Relaxed structures: C2/m MgV2O6(001) on Fd-3m Si(111)

4 cells of MgV2O6(001) on 5 of Si(111), with [010] along [1-21]; the film is strained by +3.9% and −4.1% in the plane and +0.8% along its normal. The learned potential PET-MAD placed the film on the substrate, for up to three pairs of terminations. DFT then relaxed up to 6 Å on each side of the interface, with the rest of the substrate held and the rest of the film rigid, and the same atoms of each slab alone.

The interface (5 H, 12 Mg, 72 O, 80 Si and 24 V atoms), relaxed in r2SCAN+rVV10:
193
Lattice="0 6.6516 0 -9.6007 -3.3258 0 0 0 57.6" pbc="T T F"
H -9.589 -3.32 6.691
H -7.669 0.006 6.691
H -3.829 0.006 6.691
H -5.749 3.332 6.691
H -1.909 3.332 6.691
Si -9.592 -3.322 8.184
Si -7.672 0.004 8.184
Si -3.832 0.004 8.184
Si -5.752 3.33 8.184
Si -1.911 3.33 8.184
Si -7.673 -2.215 8.941
Si -9.593 1.111 8.941
Si -5.753 1.111 8.941
Si -1.913 1.111 8.941
Si -3.833 4.437 8.941
Si -7.671 -2.214 11.29
Si -9.591 1.112 11.29
Si -5.751 1.112 11.29
Si -1.911 1.112 11.29
Si -3.831 4.438 11.29
Si -9.591 -1.106 12.069
Si -5.751 -1.106 12.069
Si -7.671 2.22 12.069
Si -3.831 2.22 12.069
Si -1.911 5.546 12.069
Si -5.76 -1.109 14.416
Si -7.681 2.217 14.416
Si -3.84 2.217 14.416
Si 0 2.217 14.416
Si -1.92 5.543 14.416
Si -7.681 0 15.2
Si -3.84 0 15.2
Si 0 0 15.2
Si -5.76 3.326 15.2
Si -1.92 3.326 15.2
Si -7.681 0 17.551
Si -3.84 0 17.551
Si 0 0 17.551
Si -5.76 3.326 17.551
Si -1.92 3.326 17.551
Si -7.681 -2.217 18.335
Si -5.76 1.109 18.335
Si -1.92 1.109 18.335
Si -3.84 4.434 18.335
Si 0 4.434 18.335
Si -7.681 -2.217 20.687
Si -5.76 1.109 20.687
Si -1.92 1.109 20.687
Si -3.84 4.434 20.687
Si 0 4.434 20.687
Si -5.76 -1.109 21.471
Si -7.681 2.217 21.471
Si -3.84 2.217 21.471
Si 0 2.217 21.471
Si -1.92 5.543 21.471
Si -5.76 -1.109 23.823
Si -7.681 2.217 23.823
Si -3.84 2.217 23.823
Si 0 2.217 23.823
Si -1.92 5.543 23.823
Si -7.681 0 24.606
Si -3.84 0 24.606
Si 0 0 24.606
Si -5.76 3.326 24.606
Si -1.92 3.326 24.606
Si -5.767 3.304 26.94
Si -0.027 6.623 26.934
Si -3.869 -0.002 26.983
Si -7.692 0.057 26.974
Si -1.907 3.327 26.985
Si -7.705 -2.199 27.564
Si -1.922 1.087 27.724
Si -3.862 4.409 27.724
Si -5.76 1.129 27.85
Si -0.014 4.454 27.863
Si -7.751 -2.041 29.838
Si -1.791 1.126 30.072
Si -3.977 4.433 30.073
Si -9.598 1.112 30.293
Si -5.773 1.15 30.273
Si -7.697 2.513 30.813
Si -2.055 5.522 30.824
Si -5.915 -1.129 30.9
Si -3.699 2.196 30.871
Si -9.51 -1.136 31.068
O -3.144 2.097 32.55
O -7.629 3.107 32.455
O -2.592 5.38 32.522
O -7.514 0.176 32.922
V -7.302 -1.624 33.29
V -2.594 0.409 33.414
V -2.581 3.692 33.46
V -7.291 1.714 33.633
O -1.006 3.484 33.822
O -5.789 -1.715 33.891
O -1.043 0.421 33.884
O -5.716 1.886 34.035
O -8.412 -1.612 34.602
O -3.619 0.187 34.724
O -3.527 3.626 34.837
O -8.372 1.838 34.926
Mg -9.425 0.104 35.506
Mg -9.451 -3.143 35.562
Mg -4.697 -1.449 35.602
Mg -4.635 1.894 35.667
O -5.802 0.187 36.325
O -0.984 1.857 36.321
O -1.04 5.177 36.291
O -5.801 3.53 36.35
O -8.301 0.163 37.237
O -3.482 1.857 37.28
O -8.315 3.54 37.27
O -3.511 5.197 37.269
V -6.723 0.19 37.73
V -1.887 1.856 37.733
V -6.729 3.521 37.743
V -1.917 5.181 37.713
O -6.489 -1.47 38.41
O -1.689 0.193 38.41
O -6.489 1.856 38.41
O -1.689 3.518 38.41
O -4.883 0.206 39.005
O -0.083 1.869 39.005
O -4.883 3.532 39.005
O -0.083 5.195 39.005
V -9.449 -3.119 39.66
V -4.648 -1.457 39.66
V -9.449 0.206 39.66
V -4.648 1.869 39.66
O -7.855 0.132 40.098
O -3.054 1.795 40.098
O -7.855 3.458 40.098
O -3.054 5.121 40.098
O -5.529 -1.423 41.09
O -0.729 0.239 41.09
O -5.529 1.902 41.09
O -0.729 3.565 41.09
Mg -6.704 0.2 41.771
Mg -1.903 1.863 41.771
Mg -6.704 3.525 41.771
Mg -1.903 5.188 41.771
O -7.884 -1.506 42.447
O -3.084 0.156 42.447
O -7.884 1.819 42.447
O -3.084 3.482 42.447
O -5.558 0.264 43.447
O -0.758 1.927 43.447
O -5.558 3.59 43.447
O -0.758 5.253 43.447
V -8.761 -1.471 43.878
V -3.961 0.191 43.878
V -8.761 1.854 43.878
V -3.961 3.517 43.878
O -8.528 0.193 44.533
O -3.728 1.855 44.533
O -8.528 3.518 44.533
O -3.728 5.181 44.533
O -6.922 -1.457 45.128
O -2.122 0.206 45.128
O -6.922 1.869 45.128
O -2.122 3.532 45.128
V -6.705 0.206 45.81
V -1.905 1.869 45.81
V -6.705 3.532 45.81
V -1.905 5.194 45.81
O -5.123 0.2 46.288
O -0.323 1.863 46.288
O -5.123 3.526 46.288
O -0.323 5.189 46.288
O -7.621 0.204 47.208
O -2.821 1.867 47.208
O -7.621 3.53 47.208
O -2.821 5.193 47.208
Mg -8.755 -1.46 47.966
Mg -3.955 0.203 47.966
Mg -8.755 1.866 47.966
Mg -3.955 3.529 47.966
O -5.007 -1.461 48.777
O -0.206 0.202 48.777
O -5.007 1.865 48.777
O -0.206 3.528 48.777
O -7.539 -1.461 49.591
O -2.739 0.202 49.591
O -7.539 1.865 49.591
O -2.739 3.528 49.591
V -6.006 -1.46 50.124
V -1.206 0.203 50.124
V -6.006 1.865 50.124
V -1.206 3.528 50.124
O -5.769 0.203 50.855
O -0.968 1.866 50.855
O -5.769 3.529 50.855
O -0.968 5.192 50.855

The strained slab of C2/m MgV2O6(001) alone (12 Mg, 72 O and 24 V atoms), relaxed in r2SCAN+rVV10:
108
Lattice="0 6.6516 0 -9.6007 -3.3258 0 0 0 32" pbc="T T F"
O -7.685 0.226 6.919
O -2.884 1.889 6.919
O -7.684 3.552 6.919
O -2.884 5.215 6.919
V -7.437 -1.437 7.646
V -2.637 0.226 7.646
V -7.437 1.889 7.646
V -2.637 3.552 7.646
O -5.898 -1.437 8.168
O -1.097 0.226 8.168
O -5.898 1.889 8.168
O -1.097 3.552 8.168
O -8.416 -1.437 9.008
O -3.616 0.226 9.008
O -8.416 1.889 9.008
O -3.616 3.552 9.008
Mg -9.491 -3.1 9.805
Mg -4.691 -1.437 9.805
Mg -9.491 0.226 9.805
Mg -4.691 1.889 9.805
O -5.826 0.225 10.557
O -1.025 1.888 10.557
O -5.826 3.551 10.557
O -1.025 5.214 10.558
O -8.329 0.229 11.482
O -3.528 1.892 11.483
O -8.329 3.555 11.483
O -3.528 5.218 11.483
V -6.743 0.225 11.956
V -1.943 1.888 11.956
V -6.743 3.551 11.956
V -1.943 5.213 11.956
O -6.521 -1.438 12.64
O -1.721 0.225 12.64
O -6.521 1.888 12.64
O -1.721 3.551 12.64
O -4.915 0.239 13.236
O -0.115 1.901 13.236
O -4.915 3.564 13.236
O -0.115 5.227 13.236
V -9.481 -3.087 13.89
V -4.68 -1.424 13.89
V -9.481 0.239 13.89
V -4.68 1.902 13.89
O -7.887 0.165 14.329
O -3.086 1.828 14.329
O -7.887 3.491 14.329
O -3.086 5.154 14.329
O -5.561 -1.391 15.32
O -0.761 0.272 15.32
O -5.561 1.935 15.32
O -0.761 3.598 15.32
Mg -6.736 0.232 16.001
Mg -1.935 1.895 16.001
Mg -6.736 3.558 16.001
Mg -1.935 5.221 16.001
O -7.916 -1.474 16.677
O -3.116 0.189 16.677
O -7.916 1.852 16.677
O -3.116 3.515 16.677
O -5.59 0.296 17.677
O -0.79 1.959 17.677
O -5.59 3.622 17.677
O -0.79 5.285 17.677
V -8.793 -1.439 18.108
V -3.993 0.224 18.108
V -8.793 1.887 18.108
V -3.993 3.55 18.108
O -8.56 0.225 18.763
O -3.76 1.888 18.763
O -8.56 3.551 18.763
O -3.76 5.214 18.763
O -6.954 -1.424 19.358
O -2.154 0.238 19.358
O -6.954 1.901 19.358
O -2.154 3.564 19.358
V -6.737 0.238 20.04
V -1.937 1.901 20.04
V -6.737 3.564 20.04
V -1.937 5.227 20.04
O -5.155 0.232 20.518
O -0.354 1.895 20.518
O -5.155 3.558 20.518
O -0.354 5.221 20.518
O -7.653 0.237 21.438
O -2.853 1.899 21.438
O -7.653 3.562 21.438
O -2.853 5.225 21.438
Mg -8.787 -1.427 22.196
Mg -3.987 0.236 22.196
Mg -8.787 1.899 22.196
Mg -3.987 3.562 22.196
O -5.039 -1.428 23.007
O -0.238 0.235 23.007
O -5.039 1.898 23.007
O -0.238 3.56 23.007
O -7.571 -1.429 23.821
O -2.771 0.234 23.821
O -7.571 1.897 23.821
O -2.771 3.56 23.821
V -6.038 -1.428 24.355
V -1.238 0.235 24.355
V -6.038 1.898 24.355
V -1.238 3.561 24.355
O -5.801 0.236 25.085
O -1 1.899 25.085
O -5.801 3.562 25.085
O -1 5.225 25.085
